Relaxed structures from a DFT study of the coincidence interface of Al3Sc(111) with O-terminated α-quartz SiO2(0001)

They can include metastable forms and reference structures, such as a clean host or a free molecule. Learned potentials proposed many of the starting structures, and made any amorphous part.

A slab (Al27O48Sc9Si20), relaxed in r2SCAN with the first 12 atoms held:
104
Lattice="8.6688 5.0049 0 -8.6688 5.0049 0 0 0 31.2571" pbc="T T F"
Si 1.676 1.969 24.091
Si -2.658 4.472 24.091
Si 6.011 4.472 24.091
Si 1.676 6.974 24.091
O -2.416 2.986 24.729
O -6.751 5.488 24.729
O 1.918 5.488 24.729
O -2.416 7.991 24.729
O 1.166 2.986 25.257
O -3.169 5.488 25.257
O 5.5 5.488 25.257
O 1.166 7.991 25.257
Al -4.261 3.103 9.613
Al -1.392 3.09 9.562
Al 1.543 3.084 9.56
Al 4.368 3.109 9.565
Al -5.707 5.624 9.564
Al 0.085 5.643 9.607
Al 5.845 5.649 9.564
Al -1.314 8.108 9.579
Al 1.507 8.1 9.602
Sc -2.8 5.632 9.73
Sc 0.062 0.61 9.751
Sc 2.955 5.601 9.791
Al -4.348 6.487 11.94
Al 1.549 1.465 11.97
Al -2.842 3.874 11.964
Sc 5.874 3.87 12.048
Al 1.437 6.469 12.046
Al 0.072 8.896 12.015
Al -1.419 1.477 12.064
Sc 0.109 3.914 12.085
Al 2.977 3.957 12.098
Al -1.364 6.404 12.104
Al 4.42 6.474 12.058
Sc -5.766 3.963 12.224
Al 7.207 4.801 14.192
Al -4.054 4.993 14.197
Al -1.381 4.789 14.256
Al 4.451 4.763 14.302
Al 0.058 2.3 14.351
Sc 2.892 2.315 14.391
Al 2.941 7.113 14.447
Sc 0.041 7.411 14.533
Sc -2.883 2.323 14.582
Al 1.503 4.865 14.747
Al -2.863 7.289 14.749
Al -6.987 4.809 14.869
O -0.14 5.389 15.577
O -0.179 9.629 15.57
O 4.436 3.19 15.651
O -1.174 1.922 15.766
O -4.547 2.685 15.773
O 2.175 3.987 16.147
O -1.667 7.218 16.097
O -6.297 4.508 16.46
Si -0.637 0.741 16.796
Si 3.47 3.531 17.009
Si -0.762 6.166 16.956
Si -5.143 3.57 17.053
O 0.525 1.408 17.631
O -3.896 4.415 17.594
O 6.873 5.051 17.622
O 0.474 6.983 17.555
O 3.03 2.221 17.82
O 4.342 4.542 17.871
O -1.432 5.088 17.895
O 2.977 7.508 18.115
Si 1.709 1.791 18.704
Si -2.741 4.54 18.726
Si 5.75 4.571 18.717
Si 1.59 7.014 18.786
O -2.522 8.11 19.241
O -2.411 3.1 19.335
O 1.781 5.514 19.288
O -6.602 5.453 19.476
O 1.224 3.017 19.616
O -3.169 5.63 19.792
O 5.579 5.646 19.86
O 1.085 8.061 19.875
Si 1.408 4.42 20.455
Si -2.869 7.066 20.487
Si -2.891 2.097 20.552
Si -7.268 4.478 20.616
O -0.002 0.093 21.077
O -4.31 2.588 21.108
O 0.029 4.897 21.118
O -4.236 7.534 21.152
O -1.598 6.932 21.442
O 2.626 4.338 21.479
O -1.72 2.001 21.627
O -6.161 4.339 21.744
Si -0.621 1.005 22.308
Si 3.738 3.468 22.305
Si -0.571 5.939 22.254
Si -4.949 3.448 22.363
O 0.617 6.858 22.819
O 0.578 1.906 22.86
O -3.783 4.407 22.884
O 4.883 4.428 22.876
O -1.334 5.067 23.342
O 3.03 2.53 23.375
O 7.357 5.032 23.356
O 3.087 7.459 23.43

A slab (Al30O48Sc10Si20), relaxed in r2SCAN with the first 12 atoms held:
108
Lattice="8.6688 5.0049 0 -8.6688 5.0049 0 0 0 31.2571" pbc="T T F"
Si -1.676 3.036 24.091
Si -6.011 5.538 24.091
Si 2.658 5.538 24.091
Si -1.676 8.041 24.091
O 2.416 2.019 24.729
O -1.918 4.522 24.729
O 6.751 4.522 24.729
O 2.416 7.024 24.729
O -1.166 2.019 25.257
O -5.5 4.522 25.257
O 3.169 4.522 25.257
O -1.166 7.024 25.257
Al 0.814 2.708 8.515
Al 3.652 2.716 8.526
Al -6.429 5.22 8.543
Al -0.655 5.217 8.484
Al -2.087 7.733 8.481
Al 0.816 7.734 8.49
Al -2.122 2.713 8.559
Sc -3.547 5.217 8.622
Sc 2.253 5.222 8.605
Sc 8.011 5.236 8.607
Al 5.125 5.257 8.56
Al 3.691 7.717 8.573
Al 0.823 1.077 10.902
Al 2.271 3.535 10.912
Al -4.992 6.036 10.947
Al -2.063 6.029 10.856
Al 0.841 6.063 10.879
Al -0.656 8.568 10.853
Al -3.522 3.51 10.987
Al 3.714 6.07 11.009
Al 6.564 6.069 11.016
Sc 5.162 3.499 11.077
Sc -0.602 3.577 11.104
Sc 2.207 8.574 11.2
Sc -0.625 6.926 13.056
Sc 2.248 1.901 13.267
Al 3.659 4.382 13.283
Al -2.13 4.519 13.344
Al -0.611 1.832 13.384
Al 6.685 4.355 13.36
Al -4.873 4.509 13.417
Al 2.184 6.782 13.438
Al 0.673 4.407 13.634
Sc 5.13 6.901 13.579
Al -3.488 6.925 13.752
Al 0.736 9.375 13.775
O 0.652 4.163 15.528
O -3.335 6.928 15.693
Al -1.483 6.976 15.724
O 1.058 9.37 15.702
Al -1.507 1.959 15.805
Al -5.783 4.493 15.829
Sc 2.608 4.704 15.829
O 5.362 6.886 15.794
O 3.181 3.078 16.627
O 7.612 5.603 16.73
O -1.207 5.632 16.79
O 3.222 8.094 16.759
Si -0.111 4.524 16.923
Si -4.336 7.065 16.983
Si 0.034 9.515 16.992
Si 4.398 7.097 17.09
O -0.954 3.124 17.31
O -5.227 5.636 17.294
O -0.907 8.135 17.269
O 3.599 5.685 17.465
O 1.188 4.937 17.845
O -7.61 4.828 18.195
O -3.329 7.425 18.19
O -3.309 2.488 18.305
Si -6.184 5.377 18.74
Si 2.495 5.436 18.738
Si -1.865 7.927 18.705
Si -1.839 2.931 18.79
O 6.75 4.378 19.334
O 2.397 1.822 19.368
O -1.835 4.392 19.385
O 2.305 6.85 19.415
O -5.486 4.285 19.648
O -1.163 6.855 19.639
O -1.14 1.818 19.667
O 3.061 4.288 19.653
Si 2.857 2.912 20.521
Si 7.237 5.437 20.503
Si -1.407 5.496 20.527
Si 2.881 7.933 20.529
O 4.273 2.493 21.111
O 0.001 5.039 21.117
O 4.288 7.453 21.096
O -0.033 9.978 21.102
O 1.664 3.081 21.547
O -2.623 5.648 21.53
O 6.039 5.603 21.528
O 1.721 8.137 21.581
Si 0.589 4.049 22.312
Si 4.932 6.526 22.309
Si -3.747 6.555 22.31
Si 0.591 9.054 22.324
O -0.61 3.128 22.819
O -4.919 5.604 22.833
O 3.751 5.591 22.838
O -0.586 8.106 22.837
O -3.032 2.472 23.359
O -7.383 5.005 23.376
O 1.302 4.974 23.376
O -3.04 7.498 23.365

A slab (Al30O48Sc10Si20), relaxed in r2SCAN with the first 12 atoms held:
108
Lattice="8.6688 5.0049 0 -8.6688 5.0049 0 0 0 31.2571" pbc="T T F"
Si -1.676 3.036 24.091
Si -6.011 5.538 24.091
Si 2.658 5.538 24.091
Si -1.676 8.041 24.091
O 2.416 2.019 24.729
O -1.918 4.522 24.729
O 6.751 4.522 24.729
O 2.416 7.024 24.729
O -1.166 2.019 25.257
O -5.5 4.522 25.257
O 3.169 4.522 25.257
O -1.166 7.024 25.257
Al -0.513 4.943 8.45
Al 0.959 7.463 8.443
Al -1.967 2.448 8.512
Al 3.806 2.45 8.481
Al 0.942 2.451 8.47
Al -6.283 4.965 8.488
Al 5.267 4.977 8.494
Al 3.838 7.444 8.495
Al -1.938 7.456 8.45
Sc -3.401 4.947 8.587
Sc 2.392 4.954 8.562
Sc 8.16 4.963 8.55
Al 0.961 0.823 10.845
Al -1.92 5.761 10.829
Al 0.977 5.814 10.841
Al -0.506 8.304 10.821
Al -3.372 3.249 10.923
Al 2.417 3.262 10.868
Al -4.842 5.774 10.906
Al 3.853 5.802 10.914
Al 6.724 5.8 10.94
Sc 5.317 3.236 11.046
Sc -0.457 3.322 11.132
Sc 2.365 8.329 11.117
Sc -0.509 6.643 13.037
Sc 2.375 1.593 13.216
Al 3.751 4.073 13.19
Al 6.818 4.094 13.34
Al 2.296 6.572 13.325
Al -0.491 1.553 13.375
Al -4.752 4.215 13.39
Al -1.986 4.189 13.434
Sc 5.224 6.6 13.37
Al 0.901 4.16 13.713
Al -3.358 6.643 13.769
Al 0.866 9.091 13.788
O 1.135 4.057 15.536
Al -1.774 1.615 15.676
O 5.053 6.269 15.652
O -3.175 6.667 15.732
Al -1.323 6.759 15.736
O 1.18 9.166 15.746
Al -5.681 4.452 15.834
Sc 3.126 4.869 15.836
O -0.915 0.544 16.68
O 3.647 3.268 16.678
O -0.831 5.437 16.741
O -5.126 3.132 16.813
Si 0.421 4.494 16.936
Si -4.164 6.994 16.999
Si 4.678 7.082 17.045
Si 0.124 9.416 16.992
O -5.252 5.7 17.256
O -0.825 8.041 17.279
O -2.47 2.617 17.361
O 1.738 5.261 17.583
O -0.012 3.228 17.837
O 4.134 5.864 17.957
O -7.559 4.795 18.21
O -3.172 7.189 18.243
Si -1.404 2.974 18.647
Si -6.16 5.424 18.739
Si -1.746 7.797 18.731
Si 2.76 5.589 18.847
O 2.417 1.876 19.345
O 6.796 4.237 19.367
O -1.948 4.282 19.37
O 2.29 6.945 19.504
O -1.273 1.712 19.576
O -1.029 6.719 19.642
O -5.423 4.362 19.661
O 3.026 4.343 19.767
Si 2.875 2.916 20.546
Si -1.414 5.369 20.497
Si 7.203 5.379 20.486
Si 2.915 8.03 20.572
O -0.012 4.86 21.067
O 8.618 5.014 21.12
O -4.367 7.474 21.095
O 4.321 7.478 21.081
O -2.605 5.616 21.516
O 6.001 5.557 21.505
O 1.709 2.995 21.614
O 1.777 8.254 21.639
Si 0.615 3.983 22.324
Si -3.728 6.526 22.295
Si 4.937 6.525 22.292
Si 0.582 9.109 22.347
O -4.917 5.594 22.829
O 3.745 5.614 22.833
O -0.575 8.127 22.844
O -0.58 3.077 22.855
O -3.017 2.462 23.344
O 1.31 4.975 23.345
O -7.418 5.06 23.415
O -3.023 7.471 23.353

A slab (Al30O48Sc10Si20), relaxed in r2SCAN with the first 12 atoms held:
108
Lattice="8.6688 5.0049 0 -8.6688 5.0049 0 0 0 31.2571" pbc="T T F"
Si -1.676 3.036 24.091
Si -6.011 5.538 24.091
Si 2.658 5.538 24.091
Si -1.676 8.041 24.091
O 2.416 2.019 24.729
O -1.918 4.522 24.729
O 6.751 4.522 24.729
O 2.416 7.024 24.729
O -1.166 2.019 25.257
O -5.5 4.522 25.257
O 3.169 4.522 25.257
O -1.166 7.024 25.257
Al -1.764 1.869 8.437
Al 1.128 1.859 8.394
Al -6.105 4.41 8.403
Al -0.322 4.382 8.433
Al 5.449 4.384 8.419
Al -4.644 6.898 8.394
Al -1.745 6.872 8.433
Al 1.091 6.853 8.419
Al 4.044 6.85 8.387
Sc -3.204 4.38 8.496
Sc 2.575 4.369 8.538
Sc -0.322 9.368 8.568
Al -3.173 2.693 10.807
Al 2.625 2.663 10.811
Al -7.519 5.23 10.814
Al -4.606 5.201 10.834
Al -1.713 5.214 10.834
Al 4.046 5.212 10.835
Al 1.158 5.228 10.869
Al 6.925 5.237 10.874
Al -0.3 7.664 10.865
Sc 2.596 7.744 10.879
Sc -0.266 2.751 11.031
Sc -3.16 7.692 11.044
Sc -6.09 6 13.117
Al 3.939 3.5 13.196
Al -4.629 3.608 13.237
Sc 5.399 6.032 13.2
Al 2.528 6.071 13.183
Al -0.29 1.029 13.252
Al -1.887 3.6 13.262
Sc -0.322 5.996 13.273
Al 1.07 8.58 13.26
Al -1.742 8.465 13.507
Al 1.188 3.491 13.634
Al -3.272 6.003 13.841
Al 6.928 5.397 15.327
O 1.27 3.782 15.447
O 5.249 5.98 15.59
Al -5.832 4.313 15.719
Sc 3.219 4.721 15.819
Al -1.42 7.08 15.815
O -0.424 5.66 15.897
O -3.094 6.333 15.858
O 1.174 8.883 16.067
O -4.982 2.932 16.294
O 3.748 3.084 16.56
Si 0.433 4.511 16.635
O 7.811 5.495 16.778
Si 4.784 6.958 16.851
Si -4.165 6.787 17.023
Si 0.152 9.342 17.198
O -5.297 5.545 17.273
O 1.698 5.214 17.44
O -0.911 7.986 17.416
O -2.711 2.673 17.607
O -0.288 3.489 17.622
O 4.054 5.76 17.71
O -3.241 7.136 18.305
O -7.638 4.803 18.457
Si -1.506 3.052 18.626
Si 2.734 5.567 18.694
Si -6.168 5.397 18.783
Si -1.874 7.826 18.852
O 2.471 1.881 19.318
O 6.724 4.318 19.371
O -1.954 4.356 19.431
O 2.343 6.948 19.358
O -1.153 1.803 19.553
O -5.39 4.35 19.684
O 3.012 4.356 19.667
O -1.102 6.804 19.774
Si 2.889 2.952 20.505
Si 7.223 5.477 20.462
Si 2.893 7.993 20.521
Si -1.432 5.405 20.574
O 4.312 2.525 21.095
O -0.016 4.917 21.116
O 8.601 5.033 21.126
O 4.273 7.462 21.096
O 6.026 5.648 21.486
O 1.699 8.194 21.536
O 1.711 3.038 21.563
O -2.625 5.624 21.595
Si 0.617 3.99 22.324
Si 4.928 6.543 22.301
Si -3.749 6.57 22.312
Si 0.569 9.087 22.313
O -4.94 5.634 22.821
O 3.762 5.599 22.846
O -0.59 8.118 22.834
O -0.573 3.071 22.854
O -3.032 2.487 23.354
O -7.387 5.003 23.387
O 1.315 4.957 23.363
O -3.05 7.51 23.378

A slab (Al33O48Sc11Si20), relaxed in r2SCAN with the first 12 atoms held:
112
Lattice="8.6688 5.0049 0 -8.6688 5.0049 0 0 0 31.2571" pbc="T T F"
Si 1.676 1.969 24.091
Si -2.658 4.472 24.091
Si 6.011 4.472 24.091
Si 1.676 6.974 24.091
O -2.416 2.986 24.729
O -6.751 5.488 24.729
O 1.918 5.488 24.729
O -2.416 7.991 24.729
O 1.166 2.986 25.257
O -3.169 5.488 25.257
O 5.5 5.488 25.257
O 1.166 7.991 25.257
Al -3.812 4.285 7.644
Al -5.299 6.866 7.628
Al 0.483 6.854 7.599
Al -2.403 1.804 7.749
Al -6.817 4.286 7.656
Al -1.031 4.286 7.663
Al 1.991 4.282 7.708
Al 4.841 4.32 7.708
Al -0.976 9.335 7.689
Sc -2.415 6.802 7.773
Sc 3.363 6.818 7.819
Sc 0.497 1.835 7.885
Al -3.984 7.684 10.041
Al -0.873 7.677 9.996
Al -3.841 2.653 10.135
Sc -5.351 5.143 10.059
Sc 0.463 5.143 10.077
Al -2.436 5.166 10.117
Al 1.886 7.678 10.092
Al -1.017 2.671 10.151
Al 1.944 2.678 10.24
Al 3.381 5.138 10.181
Al -8.211 5.178 10.163
Sc 6.274 5.109 10.44
Al -2.435 7.797 12.154
Al -5.375 3.519 12.406
Al 1.95 6.048 12.405
Al -4.106 5.847 12.517
Sc 0.351 8.566 12.537
Al -0.786 1.226 12.565
Sc -2.39 3.613 12.555
Al 0.625 3.554 12.61
Al -0.748 5.884 12.599
Al -6.753 6.061 12.632
Al 4.68 6.213 12.592
Sc 3.538 3.547 12.836
Al 6.309 4.552 13.896
Al 2.128 7.707 14.648
Sc -2.629 6.659 14.839
Al -2.682 1.939 14.911
Al -0.805 3.74 14.877
Al 1.809 5.148 14.907
O 3.038 4.003 15.395
Al -0.261 8.656 15.363
Sc -6.183 5.713 15.602
O -5.664 3.8 15.89
O 0.284 4.836 15.927
O -4.349 6.858 15.902
O -1.118 2.227 15.957
O 4.839 6.987 16.192
O -1.052 7.158 16.173
O -8.207 5.128 16.251
Si 3.637 3.158 16.633
Si -0.633 1.079 17.044
Si -4.562 3.152 16.968
Si -0.275 5.975 17.028
O 2.364 2.301 17.302
O -3.64 4.414 17.392
O 6.873 5.053 17.464
O 4.483 4.018 17.668
O 0.982 6.679 17.689
O -1.246 5.162 17.98
O 3.349 7.563 18.233
O 0.018 1.849 18.273
Si 5.778 4.514 18.572
Si -2.624 4.62 18.674
Si 1.502 2.275 18.76
Si 1.908 7.29 18.896
O -2.417 3.185 19.336
O 1.514 3.755 19.326
O -2.348 8.207 19.316
O 1.275 8.685 19.343
O 5.439 5.715 19.559
O -3.191 5.752 19.632
O -6.584 6.132 19.688
O 2.041 6.199 20.023
Si -2.903 2.061 20.44
Si -7.141 4.81 20.505
Si -2.861 7.126 20.46
Si 1.516 4.788 20.615
O 0.082 0.073 21.115
O -4.268 2.527 21.112
O 4.418 2.608 21.075
O 0.009 4.965 21.12
O -1.709 1.868 21.472
O -6.01 4.386 21.524
O -1.676 6.911 21.498
O 2.564 4.32 21.691
Si -0.607 0.986 22.296
Si 3.751 3.428 22.339
Si -4.916 3.456 22.3
Si -0.607 5.962 22.293
O 0.587 6.877 22.837
O 0.56 1.93 22.859
O -3.755 4.402 22.854
O 4.897 4.399 22.877
O 3.077 2.429 23.375
O -1.314 5.047 23.374
O 7.354 5.039 23.35
O 3.03 7.529 23.362

A slab (Al33O48Sc11Si20), relaxed in r2SCAN with the first 12 atoms held:
112
Lattice="8.6688 5.0049 0 -8.6688 5.0049 0 0 0 31.2571" pbc="T T F"
Si 1.676 1.969 24.091
Si -2.658 4.472 24.091
Si 6.011 4.472 24.091
Si 1.676 6.974 24.091
O -2.416 2.986 24.729
O -6.751 5.488 24.729
O 1.918 5.488 24.729
O -2.416 7.991 24.729
O 1.166 2.986 25.257
O -3.169 5.488 25.257
O 5.5 5.488 25.257
O 1.166 7.991 25.257
Al 3.295 1.921 7.625
Al -6.893 4.337 7.646
Al -3.883 4.337 7.643
Al 0.408 6.898 7.593
Al -2.474 1.857 7.748
Al -1.099 4.343 7.664
Al 1.911 4.341 7.709
Al 4.769 4.375 7.706
Al -1.053 9.391 7.681
Sc -2.491 6.854 7.769
Sc 3.29 6.872 7.807
Sc 0.424 1.891 7.883
Al 4.612 2.735 10.039
Sc -5.427 5.197 10.044
Al -0.954 7.73 9.985
Al 0.382 0.226 10.15
Al -3.919 2.705 10.134
Al -2.51 5.216 10.119
Sc 0.388 5.194 10.095
Al 1.809 7.726 10.078
Al -1.096 2.725 10.151
Al 1.87 2.731 10.244
Al 3.306 5.196 10.177
Sc 6.197 5.169 10.449
Al -2.505 7.865 12.15
Al -5.455 3.573 12.374
Al 1.87 6.085 12.407
Al -4.167 5.899 12.498
Sc 0.269 8.616 12.503
Al 1.852 1.097 12.646
Al -0.845 1.277 12.558
Al 0.557 3.606 12.637
Sc -2.459 3.656 12.573
Al -0.83 5.935 12.601
Al 4.593 6.278 12.619
Sc 3.47 3.598 12.821
Al 6.227 4.627 13.892
Al 1.99 7.724 14.578
Sc -2.697 6.721 14.81
Al -0.849 3.779 14.908
Al -2.738 2.013 14.959
Al 1.718 5.187 14.967
Al -0.333 8.721 15.334
O 2.965 4.049 15.431
Sc -6.205 5.72 15.627
O -5.732 3.781 15.764
O -4.398 6.881 15.907
O -1.127 2.25 15.955
O 0.197 4.891 16.004
O -1.119 7.235 16.128
O -8.229 5.154 16.248
O 4.882 7.099 16.315
Si 3.589 3.184 16.643
Si -0.652 1.107 17.047
Si -4.863 3.037 16.98
Si -0.588 5.962 17.036
O 2.332 2.32 17.321
O -1.864 5.094 17.476
O 6.86 5.066 17.45
O 4.47 4.026 17.663
O -4.306 4.305 17.811
O 2.789 7.12 17.792
O 0.316 6.526 18.192
O -0.005 1.859 18.29
Si 5.76 4.535 18.559
Si -2.923 4.591 18.644
Si 1.478 2.291 18.78
Si 1.629 7.172 18.918
O -2.432 3.215 19.292
O 1.494 3.771 19.349
O -2.359 8.246 19.327
O 1.353 8.694 19.306
O 5.41 5.753 19.522
O -3.16 5.785 19.65
O -6.599 6.152 19.705
O 2.037 6.217 20.106
Si -2.889 2.083 20.409
Si -7.124 4.805 20.496
Si -2.854 7.159 20.472
Si 1.5 4.787 20.654
O -4.248 2.556 21.089
O 4.417 2.621 21.083
O -8.576 5.039 21.109
O -0.014 4.964 21.14
O -1.677 1.862 21.414
O -5.998 4.397 21.524
O -1.671 6.946 21.51
O 2.54 4.299 21.726
Si -0.597 0.974 22.272
Si -4.912 3.456 22.294
Si -0.616 5.977 22.302
Si 3.747 3.424 22.355
O 0.568 1.915 22.846
O 0.585 6.884 22.841
O -3.753 4.399 22.856
O 4.887 4.404 22.886
O 7.34 5.049 23.33
O 3.03 7.52 23.347
O 3.087 2.416 23.391
O -1.32 5.064 23.385

A slab (Al36O48Sc12Si20), relaxed in r2SCAN with the first 12 atoms held:
116
Lattice="8.6688 5.0049 0 -8.6688 5.0049 0 0 0 31.2571" pbc="T T F"
Si 1.676 1.969 24.091
Si -2.658 4.472 24.091
Si 6.011 4.472 24.091
Si 1.676 6.974 24.091
O -2.416 2.986 24.729
O -6.751 5.488 24.729
O 1.918 5.488 24.729
O -2.416 7.991 24.729
O 1.166 2.986 25.257
O -3.169 5.488 25.257
O 5.5 5.488 25.257
O 1.166 7.991 25.257
Al -1.159 2.539 7.126
Al 1.688 2.536 7.101
Al -8.412 5.071 7.14
Al -2.623 5.078 7.133
Al 3.151 5.089 7.141
Al -4.039 7.536 7.114
Al 1.728 7.55 7.14
Al -4.107 2.536 7.172
Al -1.205 7.551 7.152
Sc -5.511 5.051 7.316
Sc 0.269 5.056 7.285
Sc 6.037 5.052 7.337
Al 0.267 3.345 9.533
Al -1.173 0.882 9.598
Al -5.509 3.353 9.622
Sc 3.178 3.392 9.62
Al -6.973 5.902 9.563
Al -4.009 5.909 9.564
Al -1.163 5.889 9.604
Al 1.745 5.917 9.577
Al 4.586 5.89 9.636
Al -2.611 8.35 9.601
Sc -2.622 3.365 9.671
Sc 0.264 8.415 9.704
Sc 0.232 1.694 11.894
Al -1.148 4.246 11.947
Al 1.673 4.172 11.901
Al -5.529 6.673 11.886
Al -4.135 4.278 11.982
Sc -2.596 6.723 11.994
Al 0.277 6.748 12.03
Sc 3.167 6.678 12.042
Al -2.621 1.679 12.105
Al -6.918 4.236 12.132
Al 4.606 4.176 12.083
Al -1.259 9.268 12.065
Al 1.788 2.295 14.087
Al -1.163 2.563 14.247
Al -3.958 2.731 14.227
Al 3.04 4.776 14.235
Al -2.476 4.979 14.263
Al -8.351 4.937 14.421
Sc 0.341 4.989 14.352
Al -4.218 7.016 14.364
Al -1.135 7.647 14.409
Al 1.815 7.678 14.352
Sc 5.817 5.13 14.763
O -1.281 6.124 15.501
O -1.376 1.449 15.666
O -5.92 3.567 15.787
O 3.903 4.377 15.778
O 4.772 7.017 15.915
O -4.308 6.884 16.242
O 0.515 4.53 16.288
O -7.999 5.148 16.296
Sc -5.939 5.508 16.609
Si 3.76 3.242 16.949
Si -0.537 5.558 16.916
Si 3.765 7.824 16.861
Si -0.659 0.816 16.989
O 2.343 2.543 17.493
O -4.301 4.192 17.599
O 6.918 4.775 17.562
O -1.737 4.892 17.726
O 0.21 6.772 17.674
O 2.899 6.962 17.864
O -0.154 1.892 18.067
O 4.513 3.847 18.192
Si 1.315 2.072 18.74
Si -2.987 4.491 18.653
Si 1.492 6.848 18.691
Si 5.931 4.339 18.819
O -6.757 5.575 19.028
O -2.652 3.096 19.326
O 1.674 5.459 19.427
O -2.151 8.052 19.543
O -3.361 5.707 19.608
O 1.267 8.145 19.588
O 5.614 5.595 19.724
O 1.274 3 19.986
Si -7.135 4.539 20.36
Si -2.892 1.994 20.521
Si -2.916 6.991 20.55
Si 1.386 4.473 20.683
O -8.485 5.092 21.008
O 4.373 2.597 21.078
O 4.393 7.382 21.207
O -5.878 4.425 21.326
O -0.038 4.865 21.26
O -1.608 1.922 21.454
O 2.627 4.471 21.663
O -1.828 6.673 21.651
Si -0.552 0.951 22.248
Si -4.898 3.471 22.264
Si 3.74 3.478 22.329
Si -0.614 5.893 22.403
O 0.587 1.892 22.848
O -3.701 4.4 22.793
O 0.568 6.88 22.836
O 4.909 4.412 22.866
O 7.354 4.995 23.259
O 2.964 7.65 23.343
O 3.045 2.488 23.355
O -1.229 4.998 23.547

A slab (Al39O48Sc13Si20), relaxed in r2SCAN with the first 12 atoms held:
120
Lattice="8.6688 5.0049 0 -8.6688 5.0049 0 0 0 31.2571" pbc="T T F"
Si -1.676 3.036 24.091
Si -6.011 5.538 24.091
Si 2.658 5.538 24.091
Si -1.676 8.041 24.091
O 2.416 2.019 24.729
O -1.918 4.522 24.729
O 6.751 4.522 24.729
O 2.416 7.024 24.729
O -1.166 2.019 25.257
O -5.5 4.522 25.257
O 3.169 4.522 25.257
O -1.166 7.024 25.257
Al 0.215 0.493 6.084
Al 4.525 3.04 6.097
Al -1.259 3.062 6.1
Al -5.608 5.508 6.121
Al -2.674 5.514 6.107
Al 0.169 5.519 6.111
Al 3.091 5.509 6.116
Al 5.943 5.507 6.073
Al 1.629 8.05 6.11
Sc -4.145 3.021 6.277
Sc 1.626 3.016 6.271
Sc -1.255 8.027 6.257
Al 5.935 3.867 8.517
Al -1.254 6.331 8.549
Al 4.521 6.323 8.53
Al 0.22 8.868 8.548
Al 1.628 1.316 8.55
Sc -1.26 1.359 8.582
Al -5.61 3.856 8.571
Al -2.673 3.873 8.569
Al 0.167 3.871 8.564
Al 3.081 3.851 8.56
Sc -4.159 6.345 8.646
Sc 1.643 6.342 8.664
Sc 4.527 4.688 10.845
Sc -7.023 4.676 10.914
Sc -1.223 4.745 10.935
Al 7.417 4.717 10.916
Al -2.705 7.199 10.95
Al -2.704 2.225 10.952
Al 0.206 2.216 10.978
Al 3.041 2.196 10.998
Al 0.21 7.201 10.998
Al -4.145 4.695 11.061
Al 1.66 4.69 11.085
Al 3.095 7.176 11.054
Al 0.198 0.549 13.184
Al -1.304 3.035 13.194
Al 4.494 2.97 13.202
Al 5.986 5.561 13.171
Al -2.724 5.605 13.315
Al 1.608 7.957 13.34
Sc -1.301 8.106 13.298
Al 3.117 5.469 13.449
Al -5.579 5.501 13.479
Sc -4.127 2.992 13.623
Sc 1.575 2.984 13.755
Al 0.162 5.639 13.759
Al 4.928 4.387 15.409
Sc -0.974 1.675 15.684
O 0.9 2.949 15.728
O -0.125 5.35 15.77
Al -1.304 6.709 15.846
O -4.314 2.991 15.852
Al -5.516 4.312 15.893
O 8.364 4.932 15.971
O 5.729 5.799 16.293
O 4.217 3.124 16.403
O -2.806 5.982 16.359
O 1.774 8.415 16.485
Si 0.351 4.098 16.731
Si 4.677 6.847 16.985
Si -3.948 6.799 17.139
Si 0.427 9.047 17.07
O -0.956 3.215 17.309
O -5.212 5.616 17.319
O 3.445 5.907 17.405
O -0.762 7.856 17.439
O 1.207 4.699 17.937
O -3.305 2.601 18.221
O -7.737 5.021 18.274
O -3.228 7.296 18.505
Si -1.849 3.082 18.744
Si 2.497 5.421 18.656
Si -6.227 5.418 18.75
Si -1.774 7.906 18.874
O 6.859 4.445 19.258
O 2.488 1.859 19.376
O -1.885 4.542 19.356
O -5.575 4.213 19.546
O 2.154 6.764 19.455
O -1.187 1.941 19.64
O 3.197 4.33 19.594
O -1.056 6.955 19.915
Si 2.946 2.987 20.496
Si 7.234 5.538 20.454
Si 2.782 7.89 20.479
Si -1.402 5.51 20.602
O -0.066 0.089 21.139
O 4.329 2.538 21.149
O 4.198 7.458 21.076
O -0.022 4.955 21.15
O 5.989 5.64 21.436
O 1.744 3.127 21.527
O 1.656 8.198 21.545
O -2.627 5.617 21.604
Si 0.625 4.009 22.326
Si -3.747 6.56 22.333
Si 4.905 6.552 22.263
Si 0.553 9.115 22.313
O -4.94 5.618 22.828
O -0.616 8.15 22.825
O -0.545 3.07 22.871
O 3.762 5.602 22.851
O -3.013 2.491 23.301
O -7.396 5.009 23.402
O 1.306 4.967 23.389
O -3.053 7.481 23.419
